Relaxed structures from a DFT study of one Al atom on free-standing graphene with a 21.8° tilt boundary of pentagons and heptagons

They can include metastable forms and reference structures, such as a clean host or a free molecule. Learned potentials proposed many of the starting structures, and made any amorphous part.

A slab (AlC96, net moment 0.5 μB), relaxed in r2SCAN+rVV10:
97
Lattice="13.051 0 0 0 19.346 0 0 0 14" pbc="T T F"
C 2.804 7.299 5.832
C 9.329 7.297 5.837
C 6.504 7.963 5.833
C 13.029 7.963 5.833
C 5.111 8.289 5.831
C 11.636 8.289 5.835
C 2.318 8.569 5.777
C 8.844 8.568 5.785
C 0.965 8.955 5.789
C 7.491 8.954 5.793
C 3.17 9.673 5.77
C 4.557 9.673 5.806
C 9.696 9.673 5.778
C 11.081 9.673 5.811
C 0.965 10.391 5.792
C 7.491 10.392 5.796
C 2.318 10.777 5.782
C 8.844 10.778 5.789
C 5.111 11.057 5.835
C 11.636 11.058 5.839
C 6.504 11.383 5.838
C 13.029 11.383 5.838
C 2.804 12.047 5.84
C 9.329 12.049 5.845
C 3.74 4.739 5.949
C 2.321 4.942 5.941
C 8.844 4.938 5.943
C 6.06 5.514 5.918
C 12.586 5.516 5.922
C 4.676 5.809 5.905
C 11.202 5.809 5.91
C 1.847 6.264 5.881
C 8.371 6.264 5.883
C 0.452 6.591 5.875
C 6.978 6.59 5.874
C 4.217 7.155 5.853
C 10.743 7.155 5.858
C 4.217 12.191 5.861
C 10.743 12.192 5.866
C 0.452 12.755 5.883
C 6.978 12.756 5.883
C 1.847 13.082 5.891
C 8.372 13.082 5.893
C 4.676 13.537 5.915
C 11.202 13.537 5.92
C 6.06 13.832 5.927
C 12.586 13.83 5.932
C 1.845 2.525 6.041
C 8.367 2.521 6.046
C 5.604 3.085 6.018
C 12.137 3.084 6.031
C 4.212 3.413 6.009
C 10.734 3.413 6.02
C 1.384 3.87 5.988
C 7.907 3.868 5.987
C 0.001 4.163 5.978
C 6.523 4.161 5.972
C 10.264 4.738 5.954
C 2.321 14.404 5.952
C 8.844 14.408 5.954
C 3.74 14.607 5.959
C 10.264 14.608 5.965
C 0.001 15.183 5.988
C 6.523 15.185 5.981
C 1.384 15.476 5.998
C 7.907 15.478 5.996
C 4.212 15.933 6.018
C 10.734 15.933 6.03
C 5.604 16.261 6.026
C 12.137 16.262 6.04
C 1.845 16.821 6.049
C 1.503 0 6.102
C 2.885 0 6.129
C 8.006 0 6.105
C 5.088 0.723 6.107
C 11.625 0.719 6.14
C 3.739 1.107 6.116
C 10.263 1.108 6.139
C 0.95 1.391 6.074
C 7.469 1.379 6.07
C 6.073 1.711 6.063
C 12.62 1.726 6.082
C 3.256 2.38 6.059
C 9.775 2.389 6.074
C 8.367 16.826 6.053
C 3.256 16.966 6.066
C 9.775 16.957 6.082
C 6.073 17.635 6.068
C 12.62 17.62 6.088
C 0.95 17.955 6.078
C 7.469 17.968 6.074
C 3.739 18.239 6.119
C 10.263 18.238 6.143
C 5.088 18.623 6.109
C 11.625 18.627 6.142
C 9.411 0 6.153
Al 10.725 0.003 8.23

A slab (AlC96), relaxed in r2SCAN+rVV10:
97
Lattice="13.051 0 0 0 19.346 0 0 0 14" pbc="T T F"
C 4.676 5.808 5.944
C 11.202 5.808 5.949
C 1.847 6.264 5.93
C 8.372 6.264 5.933
C 0.452 6.591 5.927
C 6.978 6.591 5.926
C 4.217 7.156 5.914
C 10.743 7.156 5.918
C 2.804 7.298 5.902
C 9.329 7.298 5.905
C 6.505 7.963 5.902
C 13.03 7.963 5.903
C 5.11 8.289 5.902
C 11.636 8.288 5.905
C 2.318 8.568 5.871
C 8.844 8.569 5.874
C 0.965 8.954 5.878
C 7.49 8.955 5.88
C 3.169 9.671 5.869
C 4.556 9.672 5.89
C 9.695 9.672 5.874
C 11.082 9.671 5.894
C 0.965 10.39 5.885
C 7.491 10.391 5.885
C 2.317 10.776 5.881
C 8.842 10.777 5.883
C 5.112 11.056 5.912
C 11.638 11.056 5.916
C 6.503 11.382 5.914
C 13.029 11.381 5.916
C 2.804 12.046 5.919
C 9.329 12.048 5.92
C 4.217 12.19 5.93
C 10.743 12.19 5.933
C 0.454 12.753 5.945
C 6.977 12.755 5.941
C 1.848 13.081 5.949
C 8.37 13.081 5.947
C 0.95 1.391 6.037
C 7.473 1.385 6.038
C 6.077 1.713 6.035
C 12.609 1.72 6.043
C 3.256 2.38 6.031
C 9.779 2.384 6.041
C 1.843 2.522 6.02
C 8.368 2.521 6.024
C 5.605 3.086 6.007
C 12.133 3.086 6.015
C 4.212 3.414 6.002
C 10.736 3.413 6.012
C 1.383 3.87 5.99
C 7.908 3.869 5.992
C 0 4.163 5.985
C 6.524 4.162 5.982
C 3.741 4.739 5.969
C 10.265 4.739 5.975
C 2.319 4.94 5.964
C 8.844 4.939 5.969
C 6.06 5.515 5.951
C 12.586 5.516 5.954
C 4.677 13.537 5.961
C 11.202 13.535 5.963
C 6.059 13.831 5.967
C 12.587 13.829 5.971
C 2.323 14.405 5.979
C 8.842 14.407 5.975
C 3.741 14.608 5.984
C 10.261 14.603 5.981
C 0.007 15.179 5.997
C 6.522 15.185 5.994
C 1.386 15.478 6
C 7.904 15.479 5.997
C 4.213 15.934 6.016
C 10.731 15.93 6.002
C 5.605 16.263 6.02
C 12.139 16.262 6.011
C 1.847 16.826 6.027
C 8.357 16.828 6.02
C 3.258 16.97 6.042
C 9.769 16.968 6.017
C 6.076 17.638 6.044
C 12.622 17.636 6.015
C 0.959 17.964 6.034
C 7.468 17.967 6.039
C 1.506 0.007 6.054
C 2.889 0.004 6.077
C 8.02 0.006 6.055
C 9.411 0.01 6.076
C 5.092 0.724 6.065
C 11.618 0.731 6.075
C 3.741 1.109 6.069
C 10.266 1.108 6.075
C 3.742 18.243 6.075
C 10.258 18.248 6.058
C 5.09 18.628 6.07
C 11.624 18.64 6.068
Al 11.257 17.476 8.131

A slab (AlC96, net moment 0.5 μB), relaxed in r2SCAN+rVV10:
97
Lattice="13.051 0 0 0 19.346 0 0 0 14" pbc="T T F"
C 2.341 8.569 5.83
C 8.867 8.568 5.83
C 0.988 8.955 5.836
C 7.514 8.954 5.835
C 3.193 9.673 5.825
C 4.58 9.673 5.846
C 9.719 9.673 5.825
C 11.105 9.673 5.846
C 0.988 10.39 5.837
C 7.514 10.391 5.836
C 2.341 10.776 5.832
C 8.867 10.777 5.831
C 3.763 4.739 5.939
C 10.288 4.738 5.943
C 2.344 4.941 5.934
C 8.867 4.937 5.935
C 6.083 5.514 5.918
C 12.609 5.516 5.921
C 4.7 5.808 5.91
C 11.225 5.809 5.912
C 1.87 6.264 5.895
C 8.394 6.264 5.894
C 0.475 6.591 5.89
C 7.002 6.59 5.889
C 4.241 7.155 5.877
C 10.766 7.155 5.877
C 2.827 7.298 5.864
C 9.352 7.297 5.863
C 0.001 7.963 5.862
C 6.527 7.963 5.862
C 5.135 8.289 5.862
C 11.66 8.288 5.862
C 5.135 11.056 5.864
C 11.66 11.057 5.864
C 0.001 11.382 5.864
C 6.527 11.383 5.864
C 2.827 12.047 5.867
C 9.352 12.048 5.866
C 4.241 12.19 5.88
C 10.766 12.191 5.88
C 0.475 12.754 5.893
C 7.002 12.755 5.892
C 1.87 13.081 5.898
C 8.394 13.082 5.898
C 4.7 13.537 5.914
C 11.225 13.537 5.916
C 6.083 13.832 5.922
C 12.609 13.83 5.925
C 2.344 14.404 5.938
C 8.867 14.408 5.939
C 3.763 14.606 5.943
C 10.288 14.607 5.947
C 1.526 0 6.043
C 5.111 0.722 6.044
C 3.762 1.106 6.048
C 0.973 1.39 6.025
C 7.492 1.378 6.026
C 6.096 1.71 6.017
C 12.643 1.725 6.037
C 3.279 2.38 6.012
C 9.798 2.388 6.033
C 1.868 2.525 6.001
C 8.39 2.52 6.009
C 5.628 3.084 5.985
C 12.16 3.084 5.999
C 4.235 3.413 5.979
C 10.758 3.413 5.99
C 1.407 3.869 5.966
C 7.93 3.867 5.966
C 0.025 4.163 5.96
C 6.546 4.161 5.955
C 0.025 15.182 5.963
C 6.546 15.185 5.959
C 1.407 15.476 5.969
C 7.93 15.478 5.97
C 4.235 15.932 5.983
C 10.758 15.933 5.994
C 5.628 16.261 5.989
C 12.16 16.262 6.002
C 1.868 16.821 6.004
C 8.39 16.826 6.013
C 3.279 16.966 6.015
C 9.798 16.957 6.036
C 6.096 17.635 6.019
C 12.643 17.62 6.039
C 0.973 17.955 6.027
C 7.492 17.968 6.028
C 3.762 18.239 6.05
C 5.111 18.623 6.045
C 2.908 0 6.057
C 8.03 0 6.055
C 9.434 0 6.098
C 11.648 0.719 6.086
C 10.287 1.107 6.086
C 10.287 18.238 6.088
C 11.648 18.627 6.087
Al 10.757 0.002 8.175

A slab (C96), relaxed in r2SCAN+rVV10:
96
Lattice="13.051 0 0 0 19.346 0 0 0 14" pbc="T T F"
C 1.503 0 6.987
C 2.889 0 6.987
C 8.028 0 6.981
C 9.415 0 6.972
C 5.094 0.718 6.989
C 11.62 0.718 6.975
C 3.741 1.105 6.989
C 10.266 1.105 6.974
C 0.948 1.385 6.99
C 7.474 1.385 6.989
C 6.08 1.71 6.994
C 12.606 1.711 6.986
C 3.256 2.375 6.996
C 9.781 2.375 6.986
C 1.841 2.518 6.997
C 8.367 2.518 6.992
C 5.606 3.083 7.001
C 12.132 3.083 6.994
C 4.213 3.411 7.003
C 10.738 3.411 6.994
C 1.382 3.866 7.003
C 7.907 3.866 7.001
C 6.524 4.159 7.005
C 13.05 4.159 7.003
C 3.74 4.736 7.01
C 10.266 4.736 7.005
C 2.318 4.938 7.01
C 8.843 4.937 7.007
C 6.06 5.514 7.013
C 12.585 5.514 7.01
C 4.676 5.807 7.015
C 11.202 5.807 7.011
C 1.845 6.262 7.017
C 8.371 6.262 7.015
C 0.452 6.59 7.017
C 6.977 6.59 7.017
C 4.217 7.155 7.021
C 10.742 7.155 7.017
C 2.803 7.298 7.023
C 9.328 7.298 7.02
C 6.503 7.963 7.021
C 13.029 7.963 7.021
C 5.11 8.288 7.022
C 11.635 8.288 7.019
C 2.317 8.569 7.029
C 8.843 8.569 7.025
C 0.964 8.955 7.026
C 7.489 8.955 7.024
C 3.169 9.673 7.029
C 4.555 9.673 7.024
C 9.694 9.673 7.024
C 11.081 9.673 7.02
C 0.964 10.391 7.025
C 7.489 10.391 7.023
C 2.317 10.777 7.026
C 8.843 10.777 7.023
C 5.11 11.058 7.018
C 11.635 11.058 7.016
C 6.503 11.383 7.017
C 13.029 11.383 7.016
C 2.803 12.048 7.017
C 9.328 12.048 7.014
C 4.217 12.191 7.015
C 10.742 12.191 7.011
C 0.452 12.756 7.01
C 6.977 12.756 7.01
C 1.845 13.084 7.01
C 8.371 13.084 7.007
C 4.676 13.539 7.007
C 11.202 13.539 7.003
C 6.06 13.832 7.004
C 12.585 13.832 7.002
C 2.318 14.409 7.002
C 8.843 14.409 6.998
C 3.74 14.61 7.001
C 10.266 14.61 6.996
C 6.524 15.187 6.997
C 13.05 15.187 6.994
C 1.382 15.48 6.995
C 7.907 15.48 6.993
C 4.213 15.935 6.995
C 10.738 15.935 6.987
C 5.606 16.263 6.993
C 12.132 16.263 6.987
C 1.841 16.828 6.99
C 8.367 16.828 6.985
C 3.256 16.971 6.99
C 9.781 16.971 6.98
C 6.08 17.636 6.989
C 12.606 17.635 6.982
C 0.948 17.961 6.987
C 7.474 17.962 6.986
C 3.741 18.241 6.987
C 10.266 18.242 6.971
C 5.094 18.628 6.988
C 11.62 18.628 6.974
